Relaxed surfaces of Ti5Si2Te2 (Cmce)

Miller indices refer to the conventional cell with roughly a = 13.8 Å, b = 6.8 Å, c = 6.8 Å. A slab's termination, or an adsorbate's site, needn't be the most stable one. Unless it was free, the lattice is the bulk crystal's, which may come from another functional.

A (100) slab (8 Si, 8 Te and 20 Ti atoms), relaxed in r2SCAN:
36
Lattice="6.769 0 0 0 6.7687 0 0 0 27.3383" pbc="T T F"
Te 3.385 0 7.279
Te 0 3.384 7.279
Ti 1.199 1.193 8.631
Ti 4.584 2.191 8.631
Ti 2.185 4.578 8.631
Ti 5.57 5.575 8.631
Ti 3.385 0 10.203
Si 5.93 0.842 10.206
Si 2.546 2.542 10.206
Ti 0 3.384 10.203
Si 4.224 4.227 10.206
Si 0.839 5.926 10.206
Ti 1.151 1.133 11.833
Ti 4.535 2.252 11.833
Ti 2.234 4.517 11.833
Ti 5.618 5.636 11.833
Te 3.385 0 13.051
Te 0 3.384 13.051
Te 0 0 14.287
Te 3.385 3.384 14.287
Ti 2.234 1.133 15.505
Ti 5.618 2.252 15.505
Ti 1.151 4.517 15.505
Ti 4.535 5.636 15.505
Ti 0 0 17.136
Si 4.224 0.842 17.132
Si 0.839 2.542 17.132
Ti 3.385 3.384 17.136
Si 5.93 4.227 17.132
Si 2.546 5.926 17.132
Ti 2.185 1.193 18.708
Ti 5.57 2.191 18.708
Ti 1.199 4.578 18.708
Ti 4.584 5.575 18.708
Te 0 0 20.06
Te 3.385 3.384 20.06

A (021) slab (16 Si, 16 Te and 40 Ti atoms), relaxed in r2SCAN with the first 29 atoms held:
72
Lattice="10.2625 0 0 -0.8993 10.223 0 0 0 26.444" pbc="T T F"
Ti 1.335 5.964 11.401
Ti 3.539 8.371 11.401
Ti 1.83 0.536 11.895
Ti 9.146 1.022 11.891
Ti 6.2 1.509 11.886
Te 0.811 3.127 11.891
Ti 8.404 3.915 11.886
Ti 8.989 8.353 11.895
Te 6.32 9.141 11.891
Ti 3.592 3.897 12.381
Ti 5.796 6.304 12.381
Si 6.071 3.839 13.012
Si 3.291 6.385 13.04
Te 4.159 0.06 13.404
Te 9.668 6.074 13.404
Ti 1.333 8.179 13.404
Si 7.756 2.295 13.796
Si -0.625 9.972 13.768
Ti -0.026 2.237 14.428
Ti 7.133 10.053 14.428
Ti 5.424 2.219 14.922
Te 2.754 3.007 14.918
Ti 7.628 4.626 14.922
Ti 4.681 5.112 14.918
Ti 1.735 5.598 14.913
Te 6.609 7.216 14.918
Ti 3.939 8.004 14.913
Ti 2.23 0.17 15.408
Ti 9.389 7.987 15.408
Te 1.998 1.883 7.167
Te 7.662 8.068 7.167
Ti 10.15 0.103 7.531
Si 8.269 1.826 7.767
Si 5.487 4.374 7.812
Ti 5.803 1.937 8.463
Ti 7.942 4.273 8.463
Te 0.586 5.152 8.46
Te 4.282 9.188 8.46
Ti 3.226 4.165 8.884
Ti 5.497 6.644 8.884
Ti -0.552 7.682 9.024
Ti 1.662 10.1 9.024
Ti 2.415 7.188 9.067
Ti 0.059 2.239 9.312
Ti 7.138 9.968 9.312
Si -0.668 10.011 10.006
Si 7.786 2.268 10.06
Te 3.869 1.95 10.415
Ti 5.828 4.062 10.443
Te 7.759 6.198 10.415
Si 3.852 5.872 10.7
Si 1.063 8.426 10.82
Si 1.6 7.934 15.94
Si 9.995 0.245 16.032
Ti 8.003 2.069 16.377
Te -0.201 4.139 16.577
Te 5.222 10.061 16.577
Si 6.069 3.841 16.714
Si 3.281 6.394 16.883
Ti 3.609 3.901 17.382
Ti 5.793 6.286 17.382
Ti 0.253 9.167 17.731
Ti 0.893 6.43 17.775
Ti 3.037 8.77 17.775
Ti 0.203 1.778 17.908
Ti 7.61 9.865 17.908
Ti 5.834 1.911 18.342
Ti 7.971 4.244 18.342
Te 2.893 1.129 18.435
Te 8.492 7.242 18.435
Si 5.523 4.341 18.966
Si 8.253 1.84 19.087

A (112) slab (16 Si, 16 Te and 40 Ti atoms), relaxed in r2SCAN with the first 28 atoms held:
72
Lattice="7.7135 0 0 -1.774 13.9212 0 0 0 26.1675" pbc="T T F"
Ti 7.24 2.961 11.092
Ti 3.481 12.212 11.06
Ti 3.943 4.895 11.258
Ti 0 0 11.424
Ti 1.996 9.026 11.59
Ti 2.459 1.709 11.788
Ti -1.3 10.961 11.756
Te 0.79 12.827 12.033
Te 6.634 5.397 12.294
Ti 4.928 7.775 12.286
Si 2.592 6.696 12.54
Si 4.077 10.176 12.539
Ti 1.485 4.303 12.903
Si 0.378 1.911 13.265
Si 4.833 12.352 13.266
Ti 5.755 0.831 13.519
Te 4.049 3.209 13.511
Te 0.406 9.7 13.773
Ti 0.511 6.897 14.017
Ti 2.496 11.567 14.049
Ti -0.8 13.501 14.215
Ti 2.97 8.606 14.381
Ti 6.74 3.711 14.547
Ti 3.444 5.646 14.713
Ti 5.428 10.316 14.745
Te 5.534 7.512 14.99
Ti 1.959 2.46 15.243
Te 3.665 0.082 15.251
Te 4.178 0.054 7.344
Si 4.816 9.045 7.384
Te 0.668 6.48 7.491
Si -1.411 12.537 7.48
Ti 4.042 11.464 7.743
Ti 2.631 8.266 8.25
Ti 0.405 3.89 8.436
Ti -0.927 10.214 8.385
Te 5.398 4.192 8.493
Ti 6.66 0.369 8.718
Ti 2.938 5.337 8.686
Ti 5.409 7.055 8.859
Ti 3.464 2.251 8.972
Te 1.817 10.7 9.182
Ti 0.245 13.17 9.285
Si 1.063 1.605 9.506
Si 5.58 12.034 9.67
Ti 4.428 9.65 10.011
Si 3.371 7.214 10.341
Si 1.898 3.735 10.384
Ti 1.004 6.105 10.467
Te -0.693 8.481 10.554
Te 5.141 1.108 10.853
Si 1.104 4.845 15.43
Si 7.302 1.396 15.469
Ti 4.479 12.862 15.808
Si 1.884 7.051 16.185
Si 3.334 10.44 16.168
Ti 0.929 9.38 16.51
Te -0.633 11.812 16.656
Ti 5.238 1.536 16.941
Ti -0.425 6.276 16.866
Ti 0.001 3.301 17.124
Te 5.181 4.433 17.182
Ti 3.974 8.107 17.187
Ti 0.357 0.353 17.549
Ti 2.146 12.278 17.451
Ti 2.396 5.012 17.564
Ti 4.842 11.092 18.092
Te 2.334 2.199 18.224
Si 2.602 9.931 18.406
Si 4.105 13.501 18.431
Ti 1.422 7.631 18.548
Te 6.478 8.477 18.581

A (023) slab (24 Si, 24 Te and 60 Ti atoms), relaxed in r2SCAN with the first 45 atoms held:
108
Lattice="13.8629 0 0 -6.9314 12.2026 0 0 0 26.5063" pbc="T T F"
Ti 5.3 4.051 11.105
Ti 8.563 4.051 11.105
Si 0 1.63 11.159
Si 0 7.757 11.177
Te 4.078 6.571 11.403
Ti 6.931 6.571 11.403
Te 9.785 6.571 11.403
Si 0 5.384 11.63
Si 0 11.511 11.647
Ti 5.3 9.09 11.702
Ti 8.563 9.09 11.702
Ti -1.632 3.449 12.008
Ti 1.632 3.449 12.008
Te 4.078 1.877 12.342
Ti 6.931 1.877 12.342
Te 9.785 1.877 12.342
Ti 1.632 0.306 12.675
Ti 12.231 0.306 12.675
Si 6.931 4.446 13.037
Ti -1.632 6.867 12.982
Ti 1.632 6.867 12.982
Si 6.931 10.573 13.054
Te -2.853 9.387 13.28
Ti 0 9.387 13.28
Te 2.853 9.387 13.28
Si 0 2.125 13.524
Si 6.931 8.2 13.507
Ti -1.632 11.906 13.579
Ti 1.632 11.906 13.579
Ti 5.3 6.265 13.885
Ti 8.563 6.265 13.885
Ti 0 4.693 14.219
Te 2.853 4.693 14.219
Te 11.009 4.693 14.219
Ti 5.3 3.122 14.553
Ti 8.563 3.122 14.553
Si 6.931 1.187 14.931
Si 0 7.262 14.914
Ti -5.3 9.683 14.859
Ti 5.3 9.683 14.859
Ti 0 0 15.158
Te 2.853 0 15.158
Te 11.009 0 15.158
Si 6.931 4.941 15.402
Si 0 11.016 15.384
Te 4.199 0.814 7.209
Te 9.664 0.814 7.209
Si 6.931 8.23 7.528
Ti -1.44 10.594 7.534
Ti 1.44 10.594 7.534
Ti 6.931 0.82 7.872
Si 6.931 12.05 7.976
Te -2.811 8.254 8.131
Te 2.811 8.254 8.131
Ti 5.142 3.154 8.327
Ti 8.721 3.154 8.327
Ti -5.401 10.062 8.352
Ti 5.401 10.062 8.352
Ti 0 8.478 8.741
Te 2.626 3.893 9.036
Te 11.237 3.893 9.036
Ti 5.363 6.879 8.999
Ti 8.499 6.879 8.999
Si 6.931 4.888 9.14
Ti 1.662 1.223 9.301
Ti 12.201 1.223 9.301
Si 0 10.981 9.401
Ti 0 3.728 9.723
Si 6.931 2.496 9.87
Si 6.931 8.691 9.854
Ti -1.671 6.336 9.97
Ti 1.671 6.336 9.97
Ti 5.258 0.628 10.058
Ti 8.604 0.628 10.058
Te -4.044 11.25 10.434
Te 4.044 11.25 10.434
Ti 6.931 11.25 10.547
Ti -1.689 9.624 10.734
Ti 1.689 9.624 10.734
Ti 1.668 2.52 15.54
Ti 12.195 2.52 15.54
Ti -1.664 9.145 15.828
Ti 1.664 9.145 15.828
Ti 6.931 7.546 16.043
Te -3.99 7.461 16.278
Te 3.99 7.461 16.278
Ti -1.549 5.87 16.358
Ti 1.549 5.87 16.358
Ti 5.259 0.334 16.617
Ti 8.604 0.334 16.617
Si 6.931 10.116 16.703
Ti 6.931 2.821 16.839
Si 0 3.95 16.852
Si 0 7.742 17.238
Si 0 1.608 17.299
Ti 5.469 5.407 17.317
Ti 8.394 5.407 17.317
Te 4.196 2.9 17.373
Te 9.667 2.9 17.373
Ti -5.28 11.875 17.564
Ti 5.28 11.875 17.564
Ti 0 10.304 17.76
Ti 5.372 8.845 18.211
Ti 8.491 8.845 18.211
Te -2.769 10.537 18.37
Te 2.769 10.537 18.37
Si 6.931 6.901 18.71
Si 6.931 10.625 19.03

A (011) slab (20 Si, 20 Te and 50 Ti atoms), relaxed in r2SCAN:
90
Lattice="9.5726 0 0 0 13.8629 0 0 0 26.6884" pbc="T T F"
Si 7.219 0 7.492
Ti 4.812 5.467 7.979
Ti 4.812 8.396 7.979
Te 7.27 4.14 8.058
Te 7.27 9.723 8.058
Te 2.331 4.191 8.183
Te 2.331 9.672 8.183
Si 1.195 0 8.549
Si 3.599 0 8.541
Ti 5.622 1.562 8.651
Ti 8.785 1.593 8.681
Ti 7.147 6.931 8.724
Ti 5.622 12.301 8.651
Ti 8.785 12.27 8.681
Ti 2.485 6.931 8.752
Ti 0.017 5.268 9.473
Ti 0.017 8.595 9.473
Si 7.194 0 9.879
Si 4.819 6.931 9.867
Ti 2.402 1.667 10.101
Ti 2.402 12.196 10.101
Te 0.003 2.877 10.948
Te 4.769 2.888 10.899
Ti 6.419 5.234 10.889
Ti 3.153 5.272 10.874
Ti 3.153 8.591 10.874
Ti 6.419 8.629 10.889
Te 0.003 10.986 10.948
Te 4.769 10.975 10.899
Ti 4.8 0 10.985
Ti 9.567 0 10.985
Si 1.23 6.931 10.959
Si 8.337 6.931 10.956
Ti 7.151 1.668 11.756
Ti 7.151 12.195 11.756
Si 2.401 0 12.114
Si 4.791 6.931 12.189
Ti 0.014 5.288 12.532
Ti 0.014 8.575 12.532
Si 8.386 0 13.335
Ti 0.785 1.637 13.339
Ti 4.001 1.637 13.35
Te 2.393 4.082 13.344
Te 7.18 4.086 13.344
Ti 2.393 6.931 13.344
Ti 7.18 6.931 13.344
Te 2.393 9.781 13.344
Te 7.18 9.777 13.344
Ti 0.785 12.226 13.339
Ti 4.001 12.226 13.35
Si 5.973 0 13.353
Ti 4.773 5.288 14.157
Ti 4.773 8.575 14.157
Si 9.568 6.931 14.499
Si 2.386 0 14.574
Ti 7.208 1.668 14.932
Ti 7.208 12.195 14.932
Ti 4.792 0 15.703
Ti 9.559 0 15.704
Te 4.783 2.877 15.741
Si 3.556 6.931 15.729
Si 6.022 6.931 15.733
Te 4.783 10.986 15.741
Te 0.017 2.888 15.789
Ti 7.94 5.234 15.799
Ti 1.634 5.272 15.815
Ti 1.634 8.591 15.815
Ti 7.94 8.629 15.799
Te 0.017 10.975 15.789
Ti 2.385 1.667 16.588
Ti 2.385 12.196 16.588
Si 7.165 0 16.81
Si 9.54 6.931 16.821
Ti 4.769 5.268 17.215
Ti 4.769 8.595 17.215
Ti 2.301 6.931 17.936
Ti 5.574 1.593 18.007
Ti 8.737 1.562 18.038
Ti 7.212 6.931 17.964
Ti 5.574 12.27 18.007
Ti 8.737 12.301 18.038
Si 1.188 0 18.148
Si 3.592 0 18.139
Te 2.456 4.191 18.505
Te 2.456 9.672 18.505
Te 7.089 4.14 18.63
Te 7.089 9.723 18.63
Ti 9.547 5.467 18.71
Ti 9.547 8.396 18.71
Si 7.14 0 19.196
